Relaxed structures: CaPt6B2

Films of CaPt6B2 with (10-11) faces were cut to different thicknesses. Each has the bulk's composition, and bare surfaces. Indices refer to the conventional cell of the ordered crystal (P6/mmm). The in-plane lattice was held at the bulk's, and all atoms relaxed.

The (10-11) surface of CaPt6B2 (P6/mmm), 3.6 Å film, relaxed in r2SCAN:
9
Lattice="7.8119 -0.0016 0 -1.9784 5.1973 0 0 0 14.848" pbc="T T F"
Pt 0.025 1.539 6.433
Pt -0.936 4.065 6.433
Pt 4.01 1.527 6.736
B 5.95 2.265 6.901
Ca 1.977 3.728 7.424
B 5.815 5.189 7.947
Pt 1.921 0.731 8.112
Pt 5.906 0.719 8.415
Pt 4.889 3.39 8.415

The (10-11) surface of CaPt6B2 (P6/mmm), 3.6 Å film, relaxed in PBEsol:
9
Lattice="7.7732 0 0 -1.9675 5.1688 0 0 0 14.848" pbc="T T F"
Pt 0.039 1.533 6.449
Pt -0.919 4.05 6.449
Pt 3.978 1.514 6.726
B 5.92 2.253 6.9
Ca 1.968 3.708 7.424
B 5.789 5.162 7.948
Pt 1.925 0.733 8.122
Pt 5.863 0.714 8.399
Pt 4.854 3.365 8.399

The (10-11) surface of CaPt6B2 (P6/mmm), 7.2 Å film, relaxed in r2SCAN:
18
Lattice="7.8119 -0.0016 0 -1.9784 5.1973 0 0 0 18.4492" pbc="T T F"
Pt 0.043 1.492 6.524
Pt -0.954 4.111 6.524
Pt 3.996 1.521 6.561
B 5.932 2.258 6.789
Ca 1.939 3.713 7.411
B 0.085 0.032 8.03
Pt 5.876 0.744 8.341
Pt 2.066 0.786 8.28
Pt 4.883 3.351 8.341
Pt 4.011 0.044 10.108
Pt 3.025 2.634 10.108
Pt 0.009 0.003 10.169
B 1.99 0.757 10.419
Ca 5.969 2.272 11.038
B 1.976 3.727 11.66
Pt 1.05 1.876 11.926
Pt 0.053 4.495 11.926
Pt 3.912 4.464 11.888

The (10-11) surface of CaPt6B2 (P6/mmm), 7.2 Å film, relaxed in PBEsol:
18
Lattice="7.7732 0 0 -1.9675 5.1688 0 0 0 18.4492" pbc="T T F"
Pt 0.06 1.492 6.536
Pt -0.931 4.094 6.536
Pt 3.961 1.508 6.587
B 5.907 2.249 6.805
Ca 1.933 3.695 7.421
B 0.081 0.031 8.031
Pt 5.844 0.741 8.343
Pt 2.058 0.783 8.291
Pt 4.857 3.333 8.343
Pt 3.994 0.045 10.106
Pt 3.013 2.622 10.106
Pt 0.007 0.003 10.158
B 1.983 0.755 10.418
Ca 5.937 2.26 11.028
B 1.963 3.706 11.644
Pt 1.028 1.861 11.913
Pt 3.909 4.447 11.863
Pt 0.037 4.463 11.913

The (10-11) surface of CaPt6B2 (P6/mmm), 10.8 Å film, relaxed in r2SCAN:
27
Lattice="7.8119 -0.0016 0 -1.9784 5.1973 0 0 0 22.0505" pbc="T T F"
Pt -0.001 1.481 6.513
Pt -0.995 4.091 6.513
Pt 3.948 1.503 6.575
B 5.892 2.243 6.8
Ca 1.914 3.704 7.406
B 0.066 0.025 8.008
Pt 2.044 0.778 8.273
Pt 5.862 0.74 8.362
Pt 4.87 3.346 8.362
Pt 0.044 0.017 10.132
Pt 4.01 0.039 10.129
Pt 3.021 2.637 10.129
B 2.031 0.773 10.409
Ca 5.932 2.258 11.025
B 2.02 3.744 11.642
Pt 1.03 1.88 11.922
Pt 0.042 4.478 11.922
Pt 4.007 4.501 11.919
Pt 6.993 1.17 13.689
Pt 6.001 3.776 13.689
Pt 2.007 3.739 13.777
B 3.985 4.492 14.043
Ca 2.137 0.814 14.645
B 5.971 2.273 15.25
Pt 5.046 0.427 15.537
Pt 0.103 3.014 15.475
Pt 4.053 3.037 15.537

The (10-11) surface of CaPt6B2 (P6/mmm), 10.8 Å film, relaxed in PBEsol:
27
Lattice="7.7732 0 0 -1.9675 5.1688 0 0 0 22.0505" pbc="T T F"
Pt 0.024 1.483 6.536
Pt -0.964 4.077 6.536
Pt 3.926 1.494 6.605
B 5.875 2.236 6.821
Ca 1.916 3.688 7.423
B 0.067 0.026 8.023
Pt 2.04 0.777 8.292
Pt 5.837 0.739 8.371
Pt 4.851 3.33 8.371
Pt 0.041 0.016 10.14
Pt 3.996 0.042 10.129
Pt 3.012 2.626 10.129
B 2.022 0.77 10.416
Ca 5.903 2.247 11.025
B 2.011 3.724 11.635
Pt 1.02 1.868 11.922
Pt 0.037 4.452 11.922
Pt 3.991 4.478 11.91
Pt 6.954 1.164 13.679
Pt 5.968 3.755 13.679
Pt 1.992 3.717 13.758
B 3.965 4.468 14.027
Ca 2.116 0.806 14.628
B 5.93 2.257 15.229
Pt 0.106 2.999 15.446
Pt 4.996 0.417 15.514
Pt 4.009 3.01 15.514

The (10-11) surface of CaPt6B2 (P6/mmm), 14.4 Å film, relaxed in r2SCAN:
36
Lattice="7.8119 -0.0016 0 -1.9784 5.1973 0 0 0 25.6517" pbc="T T F"
Pt -0.004 1.479 6.504
Pt 3.953 1.505 6.549
Pt -0.999 4.09 6.504
B 5.887 2.241 6.789
Ca 1.908 3.702 7.394
B 0.061 0.023 8.003
Pt 2.044 0.778 8.258
Pt 5.856 0.738 8.352
Pt 4.864 3.343 8.352
Pt 0.042 0.016 10.126
Pt 3.994 0.034 10.115
Pt 3.006 2.631 10.115
B 2.015 0.767 10.406
Ca 5.925 2.255 11.026
B 2.014 3.742 11.63
Pt 1.027 1.878 11.935
Pt 0.038 4.477 11.935
Pt 4.002 4.499 11.905
Pt 6.979 1.169 13.717
Pt 2.025 3.746 13.747
Pt 5.99 3.767 13.717
B 4.014 4.503 14.022
Ca 2.081 0.792 14.625
B 5.991 2.281 15.245
Pt 5.001 0.417 15.537
Pt 0.152 3.033 15.526
Pt 4.012 3.014 15.537
Pt 2.15 2.31 17.299
Pt 1.163 4.902 17.299
Pt 5.962 2.27 17.394
B 0.133 3.026 17.648
Ca 4.12 4.543 18.258
B 2.119 0.807 18.863
Pt 4.053 1.543 19.102
Pt 0.199 1.571 19.147
Pt -0.786 4.156 19.147

The (10-11) surface of CaPt6B2 (P6/mmm), 14.4 Å film, relaxed in PBEsol:
36
Lattice="7.7732 0 0 -1.9675 5.1688 0 0 0 25.6517" pbc="T T F"
Pt 0.023 1.483 6.537
Pt -0.965 4.077 6.537
Pt 3.933 1.497 6.592
B 5.873 2.236 6.819
Ca 1.912 3.687 7.421
B 0.065 0.025 8.028
Pt 2.041 0.777 8.288
Pt 5.834 0.738 8.372
Pt 4.848 3.328 8.372
Pt 0.041 0.016 10.144
Pt 3.983 0.037 10.124
Pt 3 2.621 10.124
B 2.009 0.765 10.422
Ca 5.899 2.245 11.034
B 2.007 3.723 11.634
Pt 1.021 1.868 11.942
Pt 0.037 4.452 11.942
Pt 3.987 4.477 11.906
Pt 6.946 1.164 13.709
Pt 2.012 3.725 13.745
Pt 5.962 3.749 13.709
B 3.992 4.479 14.017
Ca 2.069 0.787 14.618
B 5.958 2.268 15.23
Pt 4.967 0.412 15.528
Pt 0.153 3.017 15.508
Pt 3.984 2.995 15.528
Pt 2.133 2.295 17.28
Pt 1.152 4.873 17.28
Pt 5.926 2.256 17.364
B 0.129 3.008 17.624
Ca 4.088 4.515 18.231
B 2.094 0.797 18.832
Pt 0.171 1.55 19.115
Pt 4.034 1.536 19.059
Pt -0.809 4.125 19.115
